Relaxed point defects in Ag3Ge5P6 (I-43m)

Each is one defect in a periodic cell, named by the atoms that it adds and removes. Nearby atoms may have rearranged, and its site needn't be the most stable one. Unless it was free, the lattice is the bulk crystal's, which may come from another functional.

One interstitial C atom (Ag12CGe20P24), loosely relaxed in r2SCAN:
57
Lattice="0 0 -10.36 0 10.36 0 10.36 0 0" pbc="T T T"
Ge 2.573 5.177 -10.35
Ge 5.178 2.571 -10.35
Ag 10.282 8.278 -10.331
Ag 8.281 10.278 -10.327
Ge 7.664 5.145 -10.242
Ge 5.147 7.662 -10.241
Ag 0.471 0.467 -8.961
P 6.628 1.303 -9.014
P 9.055 3.684 -9.035
P 1.305 6.628 -9.014
P 3.685 9.054 -9.036
P 3.814 3.813 -8.921
P 6.509 6.506 -8.777
Ge 2.201 2.201 -8.082
Ge 8.631 8.627 -8.014
Ge 10.343 5.167 -7.754
Ge 5.167 10.34 -7.753
Ge 7.548 2.799 -7.343
Ge 2.801 7.549 -7.343
Ag 5.119 5.114 -7.221
C 10 9.998 -7.13
P 8.914 6.564 -6.569
P 6.565 8.91 -6.571
P 3.845 1.419 -6.477
P 1.42 3.845 -6.477
P 9.132 1.021 -6.378
P 1.022 9.132 -6.377
Ag 7.196 5.17 -5.307
Ag 5.166 7.196 -5.311
Ge 2.551 0.047 -5.117
Ge 0.048 2.548 -5.118
Ag 5.14 3.135 -5.115
Ag 3.138 5.139 -5.116
Ge 10.261 7.63 -5.016
Ge 7.632 10.259 -5.016
P 8.899 3.869 -3.935
P 3.872 8.898 -3.934
P 6.481 1.448 -3.762
P 1.45 6.478 -3.764
P 1.359 1.358 -3.615
P 8.9 8.899 -3.629
Ag 5.317 5.317 -3.222
Ge 3.016 3.011 -2.952
Ge 7.294 7.292 -2.83
Ge 10.319 5.146 -2.565
Ge 5.149 10.317 -2.564
Ge 8.11 2.315 -2.216
Ge 2.315 8.107 -2.216
Ag 10.257 10.265 -2.068
P 6.446 3.882 -1.424
P 3.885 6.446 -1.424
P 3.743 1.326 -1.329
P 1.329 3.74 -1.329
P 8.977 6.516 -1.248
P 6.519 8.976 -1.247
Ag 10.017 2.17 -0.474
Ag 2.168 10.015 -0.48

One interstitial C atom (Ag12CGe20P24, charge +1, atomic moments summing to 0.7 μB), loosely relaxed in r2SCAN:
57
Lattice="0 0 -10.36 0 10.36 0 10.36 0 0" pbc="T T T"
Ge 5.175 2.562 -10.356
Ge 2.564 5.175 -10.357
Ag 10.283 8.293 -10.31
Ag 8.295 10.287 -10.312
Ge 7.672 5.133 -10.241
Ge 5.137 7.671 -10.241
P 6.631 1.31 -9.013
P 9.061 3.662 -9.04
P 1.31 6.63 -9.013
P 3.665 9.06 -9.041
Ag 0.476 0.471 -8.923
P 3.798 3.798 -8.932
P 6.511 6.508 -8.78
Ge 2.206 2.206 -8.047
Ge 8.611 8.608 -8.022
Ge 10.337 5.165 -7.773
Ge 5.166 10.335 -7.774
Ge 7.535 2.819 -7.348
Ge 2.821 7.536 -7.349
Ag 5.106 5.103 -7.246
C 9.998 9.997 -7.102
P 8.913 6.575 -6.59
P 6.575 8.91 -6.591
P 3.844 1.401 -6.472
P 1.403 3.843 -6.472
P 9.124 1.041 -6.371
P 1.043 9.124 -6.372
Ag 7.214 5.143 -5.37
Ag 5.136 7.214 -5.374
Ge 2.552 0.035 -5.096
Ge 0.036 2.55 -5.097
Ag 5.142 3.138 -5.108
Ag 3.141 5.135 -5.105
Ge 10.259 7.628 -5.022
Ge 7.629 10.256 -5.021
P 8.889 3.877 -3.92
P 3.88 8.888 -3.92
P 6.479 1.444 -3.764
P 1.446 6.476 -3.767
P 1.359 1.358 -3.607
P 8.888 8.886 -3.635
Ag 5.399 5.398 -3.251
Ge 3.014 3.012 -2.959
Ge 7.299 7.298 -2.788
Ge 10.318 5.148 -2.557
Ge 5.149 10.316 -2.555
Ge 8.102 2.317 -2.21
Ge 2.32 8.099 -2.212
Ag 10.251 10.251 -2.088
P 6.435 3.891 -1.425
P 3.895 6.434 -1.425
P 3.733 1.331 -1.341
P 1.332 3.733 -1.34
P 8.983 6.52 -1.231
P 6.524 8.982 -1.229
Ag 10.052 2.137 -0.462
Ag 2.138 10.047 -0.465

One interstitial C atom (Ag12CGe20P24, charge +3, atomic moments summing to 0.6 μB), loosely relaxed in r2SCAN:
57
Lattice="0 0 -10.36 0 10.36 0 10.36 0 0" pbc="T T T"
Ge 5.159 2.584 -10.354
P 9.028 3.746 -9.056
P 3.747 9.026 -9.05
P 6.618 1.392 -9.001
P 1.399 6.622 -9.002
C 9.128 9.155 -9.03
P 3.783 3.788 -8.922
P 6.468 6.465 -8.934
Ag 0.224 0.225 -8.336
Ge 2.155 2.162 -8.061
Ge 7.995 8.01 -7.977
Ge 5.177 0.012 -7.809
Ge 0.007 5.179 -7.813
Ge 7.391 3.031 -7.36
Ge 3.024 7.399 -7.357
Ag 5.14 5.125 -7.231
P 9.011 1.342 -6.638
P 1.34 9.016 -6.645
P 3.838 1.397 -6.508
P 1.391 3.845 -6.505
P 8.95 6.441 -6.458
P 6.432 8.953 -6.452
Ge 7.773 0.02 -5.19
Ge 10.332 2.573 -5.166
Ag 5.139 3.098 -5.164
Ag 3.107 5.146 -5.165
Ag 7.18 5.117 -5.196
Ag 5.155 7.157 -5.184
Ge 0.017 7.777 -5.192
Ge 2.579 10.332 -5.168
P 6.523 1.446 -3.834
P 8.901 3.813 -3.818
P 1.445 6.529 -3.839
P 3.826 8.897 -3.828
P 9.027 9.032 -3.775
P 1.382 1.377 -3.744
Ag 5.147 5.137 -3.157
Ge 3.03 3.028 -3.013
Ge 7.409 7.425 -2.935
Ge 10.354 5.179 -2.613
Ge 5.178 10.355 -2.606
Ge 8.116 2.189 -2.165
Ge 2.196 8.13 -2.173
Ag 0.04 0.024 -2.14
P 3.763 1.35 -1.38
P 1.355 3.771 -1.386
P 6.48 3.854 -1.424
P 3.859 6.488 -1.431
P 9.035 6.618 -1.346
P 6.625 9.041 -1.332
Ag 2.134 0.037 -0.069
Ag 8.335 0.172 -0.127
Ag 0.072 2.148 -0.054
Ag 0.137 8.285 -0.096
Ge 2.59 5.164 -0.001
Ge 7.779 5.178 -0.012
Ge 5.182 7.776 -0.006

One interstitial Cl atom (Ag12ClGe20P24, charge -1), relaxed in r2SCAN:
57
Lattice="0 0 -10.36 0 10.36 0 10.36 0 0" pbc="T T T"
Ge 5.193 2.645 -10.345
Ge 2.631 5.201 -10.341
Ge 7.796 5.243 -10.312
Ge 5.262 7.787 -10.3
Cl 8.977 9.095 -9.335
P 9.066 3.72 -9.095
P 3.741 9.055 -9.084
P 6.624 1.394 -9.012
P 1.383 6.633 -9.002
P 3.876 3.881 -8.917
P 6.556 6.535 -8.804
Ag 0.377 0.362 -8.258
Ge 2.248 2.224 -8.16
Ge 5.151 0.027 -7.802
Ge 0.043 5.127 -7.807
Ge 7.418 3.043 -7.386
Ge 3.044 7.415 -7.383
Ge 8.051 7.931 -7.415
Ag 5.167 5.173 -7.178
P 9.021 1.316 -6.653
P 1.307 9.011 -6.658
P 3.827 1.416 -6.536
P 1.43 3.81 -6.542
P 6.187 9.032 -6.272
P 9.107 6.036 -6.158
Ge 7.731 0.039 -5.19
Ge 10.346 2.585 -5.222
Ag 5.076 3.078 -5.177
Ag 3.063 5.111 -5.198
Ge 0.045 7.711 -5.184
Ge 2.56 10.352 -5.221
Ag 7.014 5.116 -4.995
Ag 5.076 7.08 -5.037
P 8.94 3.846 -3.866
P 3.821 8.953 -3.86
P 1.355 1.37 -3.778
P 6.518 1.508 -3.841
P 1.514 6.528 -3.807
P 9.044 9.036 -3.833
Ag 4.954 4.997 -3.112
Ge 7.401 7.396 -3.033
Ge 2.992 2.991 -2.942
Ge 5.167 0.029 -2.638
Ge 0.027 5.173 -2.626
Ag 0.039 0.007 -2.15
Ge 8.09 2.349 -2.184
Ge 2.328 8.12 -2.162
P 6.477 3.962 -1.403
P 3.951 6.492 -1.387
P 9.035 6.593 -1.393
P 6.582 9.035 -1.409
P 3.779 1.341 -1.316
P 1.339 3.774 -1.313
Ag 8.066 0.489 -0.549
Ag 0.449 8.096 -0.475
Ag 2.043 0.012 -0.136
Ag 0.019 2.018 -0.149

One interstitial Cl atom (Ag12ClGe20P24, charge +1), relaxed in r2SCAN:
57
Lattice="0 0 -10.36 0 10.36 0 10.36 0 0" pbc="T T T"
Ag 10.27 7.757 -10.336
Ag 0.392 2.486 -9.965
Ag 2.476 0.462 -9.908
P 8.963 3.76 -9.006
P 3.901 3.905 -8.95
P 3.76 8.979 -9.02
P 6.57 1.416 -8.942
P 6.504 6.506 -8.937
P 1.42 6.568 -8.939
Ge 8.162 8.144 -8.245
Ge 2.351 2.344 -8.009
Ag 0.441 0.463 -7.88
Ge 10.342 5.174 -7.776
Ge 5.18 10.336 -7.776
Ge 7.344 3.055 -7.296
Ge 3.059 7.362 -7.302
Ag 5.187 5.185 -7.208
P 8.967 1.342 -6.596
P 8.887 6.476 -6.555
P 6.488 8.88 -6.562
P 1.336 8.976 -6.602
P 3.912 1.41 -6.451
P 1.411 3.901 -6.453
Ge 10.339 2.576 -5.18
Ag 5.188 3.153 -5.168
Ag 3.153 5.188 -5.172
Ag 7.204 5.173 -5.179
Ag 5.187 7.196 -5.182
Ge 10.325 7.711 -5.228
Ge 2.584 10.336 -5.186
Ge 7.709 10.322 -5.226
P 6.508 1.422 -3.852
P 8.889 3.797 -3.872
P 1.422 6.509 -3.855
P 3.803 8.879 -3.883
P 8.919 8.918 -3.855
P 1.422 1.416 -3.79
Ag 5.182 5.183 -3.155
Ge 7.286 7.291 -3.067
Ge 3.066 3.055 -3.01
Ge 10.329 5.133 -2.65
Ge 5.131 10.322 -2.654
Ag 10.336 10.325 -2.585
Ge 8.157 2.11 -2.202
Ge 2.112 8.163 -2.21
P 6.484 3.796 -1.476
P 3.798 6.489 -1.476
P 3.763 1.339 -1.389
P 1.351 3.762 -1.395
P 8.915 6.496 -1.44
P 6.501 8.923 -1.435
Ag 7.785 0.006 -0.064
Cl 10.309 10.265 -0.067
Ge 5.176 2.581 -0.022
Ge 7.706 5.127 -0.032
Ge 2.582 5.179 -0.023
Ge 5.13 7.712 -0.031

One interstitial Cl atom (Ag12ClGe20P24, charge +3), loosely relaxed in r2SCAN:
57
Lattice="0 0 -10.36 0 10.36 0 10.36 0 0" pbc="T T T"
Ag 7.767 0.041 -10.357
Ag 10.341 7.74 -10.312
Ag 0.37 2.464 -9.99
Ag 2.452 0.433 -9.933
P 8.953 3.757 -8.993
P 3.751 8.961 -9.001
P 6.544 1.441 -8.92
P 3.884 3.889 -8.949
P 1.437 6.538 -8.918
P 6.499 6.505 -8.935
Ge 8.145 8.142 -8.231
Ge 2.329 2.322 -8.03
Ag 0.411 0.426 -7.901
Ge 10.334 5.165 -7.756
Ge 5.17 10.332 -7.766
Ge 7.328 3.07 -7.289
Ge 3.068 7.336 -7.294
Ag 5.189 5.184 -7.226
P 8.954 1.365 -6.607
P 8.881 6.486 -6.554
P 6.487 8.883 -6.556
P 1.36 8.959 -6.61
P 3.896 1.409 -6.469
P 1.412 3.883 -6.468
Ge 10.331 2.593 -5.189
Ag 5.193 3.129 -5.167
Ag 3.134 5.187 -5.171
Ag 7.218 5.17 -5.184
Ag 5.167 7.216 -5.196
Ge 10.339 7.702 -5.237
Ge 2.6 10.331 -5.195
Ge 7.704 10.338 -5.234
P 6.505 1.419 -3.852
P 8.883 3.799 -3.868
P 1.424 6.505 -3.859
P 3.808 8.881 -3.876
P 8.95 8.947 -3.861
P 1.443 1.439 -3.819
Ag 5.164 5.168 -3.14
Ge 3.073 3.067 -3.027
Ge 7.361 7.359 -2.997
Ge 10.34 5.126 -2.662
Ge 5.125 10.336 -2.655
Ag 0.046 10.354 -2.606
Ge 8.143 2.127 -2.207
Ge 2.128 8.151 -2.22
P 6.481 3.8 -1.476
P 3.803 6.493 -1.479
P 3.751 1.359 -1.401
P 1.367 3.759 -1.407
P 8.945 6.49 -1.409
P 6.503 8.95 -1.409
Cl 10.246 10.215 -0.129
Ge 5.164 2.594 -0.024
Ge 7.692 5.122 -0.019
Ge 2.599 5.173 -0.028
Ge 5.125 7.705 -0.021

One interstitial Cl atom (Ag12ClGe20P24, atomic moments summing to 0.5 μB), loosely relaxed in r2SCAN:
57
Lattice="0 0 -10.36 0 10.36 0 10.36 0 0" pbc="T T T"
Ge 5.218 2.624 -10.344
Ge 2.625 5.215 -10.34
P 9.042 3.726 -9.078
P 3.732 9.044 -9.069
P 6.676 1.388 -9.017
P 6.305 6.301 -8.999
P 1.396 6.674 -9.007
P 3.869 3.866 -8.911
Cl 8.873 8.879 -8.846
Ag 0.403 0.395 -8.288
Ge 2.242 2.243 -8.158
Ge 5.185 0.025 -7.838
Ge 0.016 5.184 -7.845
Ge 7.587 7.586 -7.598
Ge 7.415 3.036 -7.348
Ge 3.039 7.42 -7.337
Ag 5.159 5.122 -7.105
P 9.045 1.336 -6.655
P 1.34 9.046 -6.653
P 3.866 1.424 -6.537
P 1.41 3.868 -6.539
P 8.985 6.296 -6.305
P 6.301 8.99 -6.307
Ge 2.598 0.006 -5.21
Ge 7.846 0.007 -5.179
Ge 0.001 2.596 -5.209
Ag 5.146 3.077 -5.174
Ag 3.07 5.141 -5.193
Ge 0.003 7.843 -5.181
Ag 7.099 5.156 -4.985
Ag 5.099 7.11 -5.038
P 6.557 1.464 -3.879
P 8.959 3.846 -3.853
P 1.459 6.552 -3.881
P 3.839 8.958 -3.853
P 1.394 1.395 -3.773
P 9.047 9.043 -3.708
Ag 4.986 5.009 -3.116
Ge 7.427 7.41 -3.065
Ge 3.02 3.017 -2.943
Ge 5.214 0.019 -2.624
Ge 0.021 5.211 -2.618
Ge 8.145 2.269 -2.215
Ge 2.259 8.148 -2.217
Ag 0.083 0.053 -2.119
P 6.499 3.886 -1.459
P 3.878 6.506 -1.452
P 9.039 6.651 -1.394
P 6.647 9.034 -1.399
P 3.804 1.342 -1.33
P 1.347 3.799 -1.329
Ag 8.213 0.384 -0.41
Ag 0.388 8.207 -0.389
Ag 2.084 0.04 -0.113
Ag 0.051 2.067 -0.116
Ge 7.83 5.179 -0.039
Ge 5.181 7.827 -0.035

One interstitial Cl atom (Ag12ClGe20P24, charge +2, atomic moments summing to 0.7 μB), relaxed in r2SCAN:
57
Lattice="0 0 -10.36 0 10.36 0 10.36 0 0" pbc="T T T"
Ag 10.295 7.757 -10.312
Ag 0.406 2.475 -9.955
Ag 2.472 0.433 -9.93
P 8.962 3.754 -9.001
P 3.757 8.967 -9.007
P 6.558 1.426 -8.934
P 3.893 3.898 -8.949
P 6.503 6.501 -8.938
P 1.428 6.557 -8.929
Ge 8.157 8.137 -8.241
Ge 2.336 2.337 -8.022
Ag 0.425 0.432 -7.89
Ge 10.338 5.17 -7.768
Ge 5.176 10.334 -7.77
Ge 7.338 3.06 -7.295
Ge 3.064 7.344 -7.297
Ag 5.19 5.185 -7.216
P 8.965 1.355 -6.603
P 8.885 6.479 -6.553
P 6.492 8.88 -6.563
P 1.353 8.966 -6.606
P 3.898 1.41 -6.464
P 1.412 3.895 -6.46
Ge 10.337 2.587 -5.185
Ag 5.187 3.141 -5.168
Ag 3.143 5.191 -5.169
Ag 7.21 5.169 -5.183
Ag 5.179 7.21 -5.187
Ge 10.334 7.707 -5.234
Ge 2.591 10.334 -5.188
Ge 7.707 10.333 -5.235
P 6.504 1.42 -3.856
P 8.886 3.799 -3.871
P 1.42 6.506 -3.854
P 3.803 8.88 -3.877
P 8.932 8.932 -3.864
P 1.43 1.427 -3.801
Ag 5.176 5.177 -3.149
Ge 3.067 3.062 -3.019
Ge 7.323 7.326 -3.03
Ge 10.335 5.127 -2.651
Ge 5.125 10.332 -2.656
Ag 10.354 10.347 -2.597
Ge 8.147 2.117 -2.209
Ge 2.118 8.157 -2.21
P 6.484 3.8 -1.478
P 3.8 6.489 -1.477
P 3.757 1.353 -1.395
P 1.358 3.756 -1.398
P 8.931 6.494 -1.424
P 6.495 8.936 -1.423
Cl 10.274 10.255 -0.096
Ag 7.771 0.028 -0.046
Ge 5.172 2.59 -0.023
Ge 7.704 5.121 -0.025
Ge 2.588 5.175 -0.025
Ge 5.126 7.705 -0.024

One interstitial Al atom (Ag12AlGe20P24, charge +3), loosely relaxed in r2SCAN:
57
Lattice="0 0 -10.36 0 10.36 0 10.36 0 0" pbc="T T T"
Ag 8.35 0.04 -10.306
Ge 5.181 2.567 -10.307
Ge 2.564 5.181 -10.308
Ge 7.771 5.172 -10.284
Ge 5.16 7.769 -10.285
Ag 0.034 8.365 -10.307
Ag 0.884 0.83 -9.339
P 3.718 9.012 -8.958
P 6.628 1.325 -8.944
P 9.001 3.732 -8.946
P 3.866 3.869 -8.886
P 1.325 6.637 -8.949
P 6.514 6.52 -8.845
Ge 2.305 2.312 -7.978
Al 9.776 9.788 -8.006
Ge 8.029 8.027 -7.81
Ge 10.35 5.17 -7.717
Ge 5.16 10.349 -7.715
Ge 7.374 2.952 -7.291
Ge 2.953 7.381 -7.296
Ag 5.142 5.142 -7.192
P 8.984 1.219 -6.546
P 1.216 8.987 -6.546
P 3.856 1.411 -6.418
P 1.408 3.864 -6.417
P 8.902 6.378 -6.343
P 6.377 8.9 -6.348
Ag 7.13 5.05 -5.211
Ag 5.091 7.11 -5.193
Ge 2.531 0.001 -5.133
Ge 0.005 2.528 -5.133
Ag 5.111 3.113 -5.089
Ag 3.126 5.109 -5.089
Ge 10.295 7.727 -5.062
Ge 7.72 10.3 -5.064
P 8.887 3.828 -3.865
P 3.841 8.878 -3.878
P 6.47 1.423 -3.797
P 1.417 6.458 -3.812
P 1.353 1.35 -3.657
P 8.98 8.986 -3.633
Ag 5.267 5.242 -3.137
Ge 3.014 3.014 -2.979
Ge 7.341 7.35 -2.842
Ge 5.15 10.322 -2.552
Ge 10.32 5.153 -2.546
Ge 2.274 8.009 -2.254
Ge 8.039 2.257 -2.233
Ag 10.336 0.017 -2.024
P 6.457 3.885 -1.379
P 3.897 6.437 -1.384
P 3.749 1.357 -1.329
P 1.354 3.749 -1.329
P 9.035 6.603 -1.244
P 6.591 9.038 -1.24
Ag 2.454 9.807 -0.559
Ag 9.832 2.448 -0.496

One interstitial Al atom (Ag12AlGe20P24, charge +1), loosely relaxed in r2SCAN:
57
Lattice="0 0 -10.36 0 10.36 0 10.36 0 0" pbc="T T T"
Ag 2.03 0.087 -10.2
P 6.557 1.117 -9.217
P 9.001 3.705 -9.144
P 3.868 3.781 -8.96
P 1.393 6.563 -9.015
P 3.706 8.947 -9.034
P 6.543 6.475 -8.946
Ag 10.305 10.29 -8.329
Ge 2.243 2.129 -8.194
Ge 8.139 8.168 -8.177
Ge 10.358 5.104 -7.874
Ge 5.161 10.273 -7.808
Al 7.368 2.659 -7.686
Ge 2.936 7.372 -7.36
Ag 5.46 4.894 -7.344
P 8.99 1.207 -6.608
P 1.378 3.749 -6.588
P 8.971 6.488 -6.585
P 1.278 8.981 -6.616
P 3.863 1.38 -6.536
P 6.476 8.844 -6.517
Ge 7.806 4.372 -6.046
Ag 4.852 7.195 -5.558
Ag 5.395 3.033 -5.363
Ag 3.081 5.095 -5.397
Ge 10.335 2.498 -5.219
Ge 2.603 10.303 -5.215
Ge 7.755 10.272 -5.17
Ge 0.002 7.712 -5.147
Ag 6.764 5.74 -4.292
P 6.533 1.394 -3.855
P 1.476 6.45 -3.863
P 3.862 8.844 -3.914
P 1.347 1.293 -3.771
P 8.949 3.817 -3.846
P 9.1 9.037 -3.72
Ag 4.62 4.708 -3.1
Ge 2.889 2.885 -2.9
Ge 7.56 7.49 -2.817
Ge 0.017 5.169 -2.579
Ge 5.153 10.306 -2.641
Ge 8.134 2.189 -2.179
Ge 2.21 8.117 -2.23
Ag 0.17 10.24 -2.033
P 6.443 3.835 -1.515
P 3.844 6.437 -1.479
P 3.699 1.233 -1.348
P 1.262 3.69 -1.301
P 9.119 6.613 -1.265
P 6.582 9.022 -1.301
Ge 5.158 2.511 -0.073
Ge 7.758 5.148 -0.069
Ag 8.416 10.235 -0.062
Ag 10.297 1.949 -0.043
Ge 2.605 5.115 -0.023
Ge 5.149 7.692 -0.01
Ag 0.153 8.281 -0.014

One interstitial Al atom (Ag12AlGe20P24, charge -1, atomic moments summing to 1.1 μB), loosely relaxed in r2SCAN:
57
Lattice="0 0 -10.36 0 10.36 0 10.36 0 0" pbc="T T T"
Ge 5.197 2.566 -10.31
Ge 2.49 5.155 -10.31
P 9.25 3.674 -9.29
P 6.59 1.053 -9.211
P 3.742 9.005 -9.061
P 6.463 6.465 -8.964
P 3.756 3.81 -8.913
P 1.253 6.597 -8.923
Ag 0.319 0.064 -8.476
Ge 2.207 2.147 -8.088
Ge 8.153 7.966 -8.024
Al 7.855 2.434 -7.845
Ge 5.191 10.286 -7.759
Ge 10.29 5.052 -7.737
Ge 2.968 7.42 -7.424
Ag 4.677 5.496 -7.279
Ge 6.855 4.314 -6.785
P 9.221 1.025 -6.575
P 1.455 9.054 -6.608
P 3.972 1.481 -6.516
P 1.413 3.768 -6.495
P 8.584 6.056 -6.491
P 6.446 8.826 -6.46
Ge 10.247 7.677 -5.435
Ge 2.704 0.017 -5.213
Ge 10.352 2.509 -5.181
Ge 7.754 10.266 -5.17
Ag 5.148 3.191 -5.053
Ag 5.057 7.148 -5.057
Ag 2.987 5.065 -5.02
Ag 7.086 5.372 -4.429
P 1.371 6.6 -3.889
P 1.416 1.327 -3.756
P 6.595 1.433 -3.838
P 8.925 3.767 -3.815
P 3.878 8.932 -3.819
P 9.069 8.936 -3.817
Ge 3.019 2.965 -2.968
Ag 4.856 5.017 -2.907
Ge 7.496 7.381 -2.943
Ge 5.239 0.006 -2.585
Ge 0.011 5.173 -2.646
Ge 2.175 8.172 -2.223
Ag 0.08 10.194 -2.174
Ge 8.209 2.167 -2.143
P 1.346 3.736 -1.403
P 6.497 3.791 -1.443
P 3.741 6.518 -1.359
P 6.647 8.982 -1.357
P 3.783 1.324 -1.343
P 9.054 6.568 -1.313
Ag 0.083 1.879 -0.255
Ag 2.126 10.201 -0.227
Ag 8.46 10.25 -0.073
Ge 7.774 5.116 -0.02
Ge 5.187 7.769 -0.025
Ag 0.046 8.253 -0.005

One interstitial Al atom (Ag12AlGe20P24, charge -3), loosely relaxed in r2SCAN:
57
Lattice="0 0 -10.36 0 10.36 0 10.36 0 0" pbc="T T T"
Ag 8.361 0.171 -10.285
Ge 5.189 2.61 -10.309
Ge 2.642 5.263 -10.336
Ge 5.228 7.805 -10.328
Ag 10.282 8.368 -10.248
P 3.735 9.062 -9.053
P 9.048 3.777 -9.034
P 1.327 6.649 -8.996
P 6.556 1.332 -8.891
P 3.795 3.88 -8.93
P 6.557 6.51 -8.903
Ag 0.052 0.234 -8.405
Ge 1.989 2.396 -8.341
Ge 8.398 7.99 -8.197
Ge 10.336 5.218 -7.711
Ge 5.013 0.025 -7.594
Ge 7.442 3.012 -7.368
Ag 5.233 5.127 -7.257
Ge 2.937 7.537 -7.329
P 3.49 1.742 -6.754
P 6.756 8.831 -6.741
P 1.171 9.116 -6.708
P 9.082 1.381 -6.579
P 1.472 3.92 -6.543
P 8.89 6.47 -6.446
Ge 2.444 0.215 -5.392
Ag 3.194 5.527 -5.374
Ag 7.178 4.813 -5.272
Ge 7.835 10.277 -5.264
Ge 0.023 2.687 -5.155
Ag 4.809 3.179 -5.152
Ge 10.343 7.811 -5.184
Al 4.655 9.71 -5.23
Ag 5.617 7.111 -5.142
P 6.062 1.068 -4.279
P 1.476 6.584 -3.859
P 8.904 3.823 -3.772
P 1.333 1.395 -3.727
P 9.062 9.081 -3.703
P 4.232 8.43 -3.342
Ag 5.135 5.076 -3.161
Ge 3.065 2.934 -2.939
Ge 7.438 7.462 -2.9
Ge 0.041 5.187 -2.632
Ge 5.288 10.262 -2.418
Ge 2.2 8.172 -2.151
Ge 8.272 2.185 -2.107
Ag 0.049 0.007 -2.012
P 6.539 3.774 -1.457
P 3.884 6.553 -1.452
P 1.415 3.803 -1.352
P 3.791 1.293 -1.281
P 9.094 6.578 -1.309
P 6.812 9.062 -1.169
Ag 10.305 2.185 -0.162
Ag 2.002 0.014 -0.016
Ge 7.754 5.153 -0.031

One interstitial Al atom (Ag12AlGe20P24, charge -2, atomic moments summing to 0.5 μB), loosely relaxed in r2SCAN:
57
Lattice="0 0 -10.36 0 10.36 0 10.36 0 0" pbc="T T T"
Ge 5.21 2.559 -10.344
Ge 2.553 5.136 -10.348
Ag 8.411 10.125 -10.339
P 6.605 1.093 -9.183
P 8.985 3.738 -9.061
P 3.732 8.959 -9.096
P 1.348 6.598 -8.977
P 3.781 3.776 -8.932
P 6.53 6.411 -8.876
Ag 0.108 10.276 -8.407
Ge 2.157 2.123 -8.158
Ge 8.15 8.094 -8.078
Ge 0.006 5.115 -7.76
Ge 5.169 10.244 -7.799
Ge 3.028 7.387 -7.409
Ge 7.523 4.42 -7.217
Ag 4.873 5.307 -7.244
Al 7.124 2.087 -7.112
P 9.123 1.029 -6.551
P 3.9 1.427 -6.572
P 1.421 3.733 -6.55
P 1.41 9.023 -6.611
P 6.454 8.815 -6.48
P 8.897 6.423 -6.45
Ag 5.365 3.185 -5.363
Ge 2.638 0.021 -5.198
Ge 10.3 2.539 -5.22
Ag 4.94 7.153 -5.192
Ge 0.027 7.769 -5.226
Ag 3.044 4.944 -5.092
Ge 7.801 10.19 -5.122
Ag 7.103 5.482 -4.706
P 6.602 1.445 -3.921
P 8.898 3.829 -3.87
P 1.464 6.502 -3.863
P 1.345 1.339 -3.751
P 3.854 8.93 -3.837
P 9.088 8.921 -3.665
Ag 4.922 4.931 -3.089
Ge 7.454 7.37 -2.97
Ge 2.912 2.998 -2.911
Ge 5.213 0.04 -2.632
Ge 10.338 5.181 -2.625
Ge 8.201 2.208 -2.176
Ge 2.223 8.111 -2.18
Ag 0.035 10.335 -2.065
P 6.485 3.806 -1.461
P 3.843 6.45 -1.42
P 9.042 6.644 -1.36
P 6.611 9.009 -1.401
P 3.764 1.332 -1.349
P 1.23 3.731 -1.299
Ge 7.799 5.165 -0.069
Ag 0.176 8.255 -0.117
Ag 2.065 0.025 -0.043
Ag 10.248 1.961 -0.044
Ge 5.238 7.714 -0.019

One interstitial Al atom (Ag12AlGe20P24, atomic moments summing to 0.6 μB), relaxed in r2SCAN:
57
Lattice="0 0 -10.36 0 10.36 0 10.36 0 0" pbc="T T T"
Ag 8.461 10.2 -10.352
Ge 5.188 2.537 -10.35
Ge 2.508 5.137 -10.332
P 9.204 3.673 -9.257
P 6.582 1.078 -9.204
P 3.739 8.997 -9.058
P 6.463 6.463 -8.954
P 3.789 3.786 -8.946
P 1.28 6.572 -8.93
Ag 0.36 0.096 -8.477
Ge 2.24 2.129 -8.091
Ge 8.146 7.989 -8.054
Al 7.824 2.432 -7.788
Ge 5.184 10.288 -7.766
Ge 10.279 5.067 -7.747
Ge 2.977 7.404 -7.417
Ag 4.696 5.456 -7.312
Ge 6.874 4.328 -6.698
P 9.229 1.013 -6.57
P 1.447 9.031 -6.613
P 3.971 1.468 -6.505
P 1.386 3.776 -6.502
P 8.644 6.143 -6.464
P 6.456 8.833 -6.476
Ge 10.272 7.684 -5.39
Ge 10.351 2.499 -5.179
Ag 4.995 7.185 -5.174
Ge 7.758 10.257 -5.164
Ge 2.697 10.356 -5.216
Ag 2.976 5.061 -5.051
Ag 5.134 3.183 -5.047
Ag 7.064 5.482 -4.431
P 8.926 3.808 -3.87
P 1.387 6.586 -3.872
P 1.408 1.314 -3.756
P 6.596 1.427 -3.845
P 3.867 8.912 -3.823
P 9.061 8.934 -3.791
Ge 3.005 2.957 -2.99
Ag 4.844 5.004 -2.921
Ge 7.518 7.384 -2.887
Ge 0.016 5.163 -2.643
Ge 5.24 10.348 -2.612
Ge 8.216 2.193 -2.179
Ge 2.172 8.169 -2.213
Ag 0.057 10.2 -2.153
P 3.784 1.314 -1.375
P 1.345 3.717 -1.402
P 6.49 3.801 -1.436
P 3.747 6.515 -1.375
P 9.076 6.555 -1.284
P 6.646 8.988 -1.339
Ag 0.024 1.895 -0.258
Ag 2.133 10.217 -0.236
Ge 7.762 5.117 -0.005
Ge 5.181 7.757 -0.024
Ag 0.089 8.252 -0.005
